Relaxed surfaces of Ag4Ti5 (P4/nmm)

Miller indices refer to the conventional cell with roughly a = 2.9 Å, c = 36.2 Å. A slab's termination, or an adsorbate's site, needn't be the most stable one. Unless it was free, the lattice is the bulk crystal's, which may come from another functional.

A (001) slab (8 Ag and 10 Ti atoms), relaxed in r2SCAN with the first 14 atoms held:
18
Lattice="2.9041 0 0 0 2.9041 0 0 0 49.14" pbc="T T F"
Ti 0.726 0.726 11.324
Ag 2.178 2.178 13.414
Ag 0.726 0.726 15.489
Ti 2.178 2.178 17.576
Ti 0.726 0.726 19.461
Ag 2.178 2.178 21.546
Ti 0.726 0.726 23.631
Ti 2.178 2.178 25.515
Ag 0.726 0.726 27.601
Ag 2.178 2.178 29.677
Ti 0.726 0.726 31.763
Ti 2.178 2.178 33.648
Ag 0.726 0.726 35.732
Ti 2.178 2.178 37.818
Ag 0.726 0.726 7.403
Ti 2.178 2.178 9.437
Ti 0.726 0.726 39.703
Ag 2.178 2.178 41.737

A (001) slab with Cl added as an adsorbate (32 Ag, 1 Cl and 40 Ti atoms), relaxed in r2SCAN with the first 64 atoms held:
73
Lattice="5.8082 0 0 0 5.8082 0 0 0 49.14" pbc="T T F"
Ag 0.726 0.726 6.153
Ag 3.63 0.726 6.153
Ag 0.726 3.63 6.153
Ag 3.63 3.63 6.153
Ti 2.178 2.178 8.187
Ti 5.082 2.178 8.187
Ti 2.178 5.082 8.187
Ti 5.082 5.082 8.187
Ti 0.726 0.726 10.074
Ti 3.63 0.726 10.074
Ti 0.726 3.63 10.074
Ti 3.63 3.63 10.074
Ag 2.178 2.178 12.164
Ag 5.082 2.178 12.164
Ag 2.178 5.082 12.164
Ag 5.082 5.082 12.164
Ag 0.726 0.726 14.239
Ag 3.63 0.726 14.239
Ag 0.726 3.63 14.239
Ag 3.63 3.63 14.239
Ti 2.178 2.178 16.326
Ti 5.082 2.178 16.326
Ti 2.178 5.082 16.326
Ti 5.082 5.082 16.326
Ti 0.726 0.726 18.211
Ti 3.63 0.726 18.211
Ti 0.726 3.63 18.211
Ti 3.63 3.63 18.211
Ag 2.178 2.178 20.296
Ag 5.082 2.178 20.296
Ag 2.178 5.082 20.296
Ag 5.082 5.082 20.296
Ti 0.726 0.726 22.381
Ti 3.63 0.726 22.381
Ti 0.726 3.63 22.381
Ti 3.63 3.63 22.381
Ti 2.178 2.178 24.265
Ti 5.082 2.178 24.265
Ti 2.178 5.082 24.265
Ti 5.082 5.082 24.265
Ag 0.726 0.726 26.351
Ag 3.63 0.726 26.351
Ag 0.726 3.63 26.351
Ag 3.63 3.63 26.351
Ag 2.178 2.178 28.427
Ag 5.082 2.178 28.427
Ag 2.178 5.082 28.427
Ag 5.082 5.082 28.427
Ti 0.726 0.726 30.513
Ti 3.63 0.726 30.513
Ti 0.726 3.63 30.513
Ti 3.63 3.63 30.513
Ti 2.178 2.178 32.398
Ti 5.082 2.178 32.398
Ti 2.178 5.082 32.398
Ti 5.082 5.082 32.398
Ag 0.726 0.726 34.482
Ag 3.63 0.726 34.482
Ag 0.726 3.63 34.482
Ag 3.63 3.63 34.482
Ti 2.178 2.178 36.568
Ti 5.082 2.178 36.568
Ti 2.178 5.082 36.568
Ti 5.082 5.082 36.568
Ti 0.726 0.726 38.42
Ti 3.63 0.726 38.46
Ti 0.726 3.63 38.46
Ti 3.631 3.631 38.526
Ag 2.19 2.19 40.549
Ag 5.07 2.191 40.551
Ag 2.191 5.07 40.551
Ag 5.071 5.071 40.552
Cl 0.727 0.727 42.383

A (001) slab with Cl added as an adsorbate (32 Ag, 1 Cl and 40 Ti atoms), relaxed in r2SCAN with the first 64 atoms held:
73
Lattice="5.8082 0 0 0 5.8082 0 0 0 49.14" pbc="T T F"
Ag 2.178 2.178 6.153
Ag 5.082 2.178 6.153
Ag 2.178 5.082 6.153
Ag 5.082 5.082 6.153
Ti 0.726 0.726 8.187
Ti 3.63 0.726 8.187
Ti 0.726 3.63 8.187
Ti 3.63 3.63 8.187
Ti 2.178 2.178 10.072
Ti 5.082 2.178 10.072
Ti 2.178 5.082 10.072
Ti 5.082 5.082 10.072
Ag 0.726 0.726 12.158
Ag 3.63 0.726 12.158
Ag 0.726 3.63 12.158
Ag 3.63 3.63 12.158
Ti 2.178 2.178 14.242
Ti 5.082 2.178 14.242
Ti 2.178 5.082 14.242
Ti 5.082 5.082 14.242
Ti 0.726 0.726 16.127
Ti 3.63 0.726 16.127
Ti 0.726 3.63 16.127
Ti 3.63 3.63 16.127
Ag 2.178 2.178 18.213
Ag 5.082 2.178 18.213
Ag 2.178 5.082 18.213
Ag 5.082 5.082 18.213
Ag 0.726 0.726 20.289
Ag 3.63 0.726 20.289
Ag 0.726 3.63 20.289
Ag 3.63 3.63 20.289
Ti 2.178 2.178 22.375
Ti 5.082 2.178 22.375
Ti 2.178 5.082 22.375
Ti 5.082 5.082 22.375
Ti 0.726 0.726 24.259
Ti 3.63 0.726 24.259
Ti 0.726 3.63 24.259
Ti 3.63 3.63 24.259
Ag 2.178 2.178 26.344
Ag 5.082 2.178 26.344
Ag 2.178 5.082 26.344
Ag 5.082 5.082 26.344
Ti 0.726 0.726 28.429
Ti 3.63 0.726 28.429
Ti 0.726 3.63 28.429
Ti 3.63 3.63 28.429
Ti 2.178 2.178 30.314
Ti 5.082 2.178 30.314
Ti 2.178 5.082 30.314
Ti 5.082 5.082 30.314
Ag 0.726 0.726 32.401
Ag 3.63 0.726 32.401
Ag 0.726 3.63 32.401
Ag 3.63 3.63 32.401
Ag 2.178 2.178 34.477
Ag 5.082 2.178 34.477
Ag 2.178 5.082 34.477
Ag 5.082 5.082 34.477
Ti 0.726 0.726 36.566
Ti 3.63 0.726 36.566
Ti 0.726 3.63 36.566
Ti 3.63 3.63 36.566
Ti 5.082 5.082 38.423
Ti 2.179 2.179 38.522
Ti 5.082 2.179 38.46
Ti 2.179 5.082 38.46
Ag 0.741 0.741 40.55
Ag 3.618 0.741 40.552
Ag 0.741 3.618 40.552
Ag 3.619 3.619 40.554
Cl 5.083 5.083 42.385

A (001) slab with Cl added as an adsorbate (32 Ag, 1 Cl and 40 Ti atoms), relaxed in r2SCAN with the first 64 atoms held:
73
Lattice="5.8082 0 0 0 5.8082 0 0 0 49.14" pbc="T T F"
Ag 0.726 0.726 6.153
Ag 3.63 0.726 6.153
Ag 0.726 3.63 6.153
Ag 3.63 3.63 6.153
Ti 2.178 2.178 8.187
Ti 5.082 2.178 8.187
Ti 2.178 5.082 8.187
Ti 5.082 5.082 8.187
Ti 0.726 0.726 10.074
Ti 3.63 0.726 10.074
Ti 0.726 3.63 10.074
Ti 3.63 3.63 10.074
Ag 2.178 2.178 12.164
Ag 5.082 2.178 12.164
Ag 2.178 5.082 12.164
Ag 5.082 5.082 12.164
Ag 0.726 0.726 14.239
Ag 3.63 0.726 14.239
Ag 0.726 3.63 14.239
Ag 3.63 3.63 14.239
Ti 2.178 2.178 16.326
Ti 5.082 2.178 16.326
Ti 2.178 5.082 16.326
Ti 5.082 5.082 16.326
Ti 0.726 0.726 18.211
Ti 3.63 0.726 18.211
Ti 0.726 3.63 18.211
Ti 3.63 3.63 18.211
Ag 2.178 2.178 20.296
Ag 5.082 2.178 20.296
Ag 2.178 5.082 20.296
Ag 5.082 5.082 20.296
Ti 0.726 0.726 22.381
Ti 3.63 0.726 22.381
Ti 0.726 3.63 22.381
Ti 3.63 3.63 22.381
Ti 2.178 2.178 24.265
Ti 5.082 2.178 24.265
Ti 2.178 5.082 24.265
Ti 5.082 5.082 24.265
Ag 0.726 0.726 26.351
Ag 3.63 0.726 26.351
Ag 0.726 3.63 26.351
Ag 3.63 3.63 26.351
Ag 2.178 2.178 28.427
Ag 5.082 2.178 28.427
Ag 2.178 5.082 28.427
Ag 5.082 5.082 28.427
Ti 0.726 0.726 30.513
Ti 3.63 0.726 30.513
Ti 0.726 3.63 30.513
Ti 3.63 3.63 30.513
Ti 2.178 2.178 32.398
Ti 5.082 2.178 32.398
Ti 2.178 5.082 32.398
Ti 5.082 5.082 32.398
Ag 0.726 0.726 34.482
Ag 3.63 0.726 34.482
Ag 0.726 3.63 34.482
Ag 3.63 3.63 34.482
Ti 2.178 2.178 36.568
Ti 5.082 2.178 36.568
Ti 2.178 5.082 36.568
Ti 5.082 5.082 36.568
Ti 0.727 0.726 38.445
Ti 3.629 0.726 38.445
Ti 0.747 3.63 38.484
Ti 3.609 3.63 38.484
Ag 5.082 2.182 40.514
Ag 5.082 5.078 40.514
Ag 2.178 2.201 40.579
Ag 2.178 5.059 40.579
Cl 2.178 0.726 42.637

A (001) slab with Cl added as an adsorbate (32 Ag, 1 Cl and 40 Ti atoms), relaxed in r2SCAN with the first 64 atoms held:
73
Lattice="5.8082 0 0 0 5.8082 0 0 0 49.14" pbc="T T F"
Ag 0.726 0.726 6.153
Ag 3.63 0.726 6.153
Ag 0.726 3.63 6.153
Ag 3.63 3.63 6.153
Ti 2.178 2.178 8.187
Ti 5.082 2.178 8.187
Ti 2.178 5.082 8.187
Ti 5.082 5.082 8.187
Ti 0.726 0.726 10.074
Ti 3.63 0.726 10.074
Ti 0.726 3.63 10.074
Ti 3.63 3.63 10.074
Ag 2.178 2.178 12.164
Ag 5.082 2.178 12.164
Ag 2.178 5.082 12.164
Ag 5.082 5.082 12.164
Ag 0.726 0.726 14.239
Ag 3.63 0.726 14.239
Ag 0.726 3.63 14.239
Ag 3.63 3.63 14.239
Ti 2.178 2.178 16.326
Ti 5.082 2.178 16.326
Ti 2.178 5.082 16.326
Ti 5.082 5.082 16.326
Ti 0.726 0.726 18.211
Ti 3.63 0.726 18.211
Ti 0.726 3.63 18.211
Ti 3.63 3.63 18.211
Ag 2.178 2.178 20.296
Ag 5.082 2.178 20.296
Ag 2.178 5.082 20.296
Ag 5.082 5.082 20.296
Ti 0.726 0.726 22.381
Ti 3.63 0.726 22.381
Ti 0.726 3.63 22.381
Ti 3.63 3.63 22.381
Ti 2.178 2.178 24.265
Ti 5.082 2.178 24.265
Ti 2.178 5.082 24.265
Ti 5.082 5.082 24.265
Ag 0.726 0.726 26.351
Ag 3.63 0.726 26.351
Ag 0.726 3.63 26.351
Ag 3.63 3.63 26.351
Ag 2.178 2.178 28.427
Ag 5.082 2.178 28.427
Ag 2.178 5.082 28.427
Ag 5.082 5.082 28.427
Ti 0.726 0.726 30.513
Ti 3.63 0.726 30.513
Ti 0.726 3.63 30.513
Ti 3.63 3.63 30.513
Ti 2.178 2.178 32.398
Ti 5.082 2.178 32.398
Ti 2.178 5.082 32.398
Ti 5.082 5.082 32.398
Ag 0.726 0.726 34.482
Ag 3.63 0.726 34.482
Ag 0.726 3.63 34.482
Ag 3.63 3.63 34.482
Ti 2.178 2.178 36.568
Ti 5.082 2.178 36.568
Ti 2.178 5.082 36.568
Ti 5.082 5.082 36.568
Ti 0.732 0.732 38.466
Ti 3.624 0.732 38.466
Ti 0.732 3.624 38.466
Ti 3.624 3.624 38.466
Ag 2.178 2.178 40.533
Ag 5.082 5.082 40.512
Ag 5.082 2.178 40.577
Ag 2.178 5.082 40.577
Cl 2.178 2.178 42.907
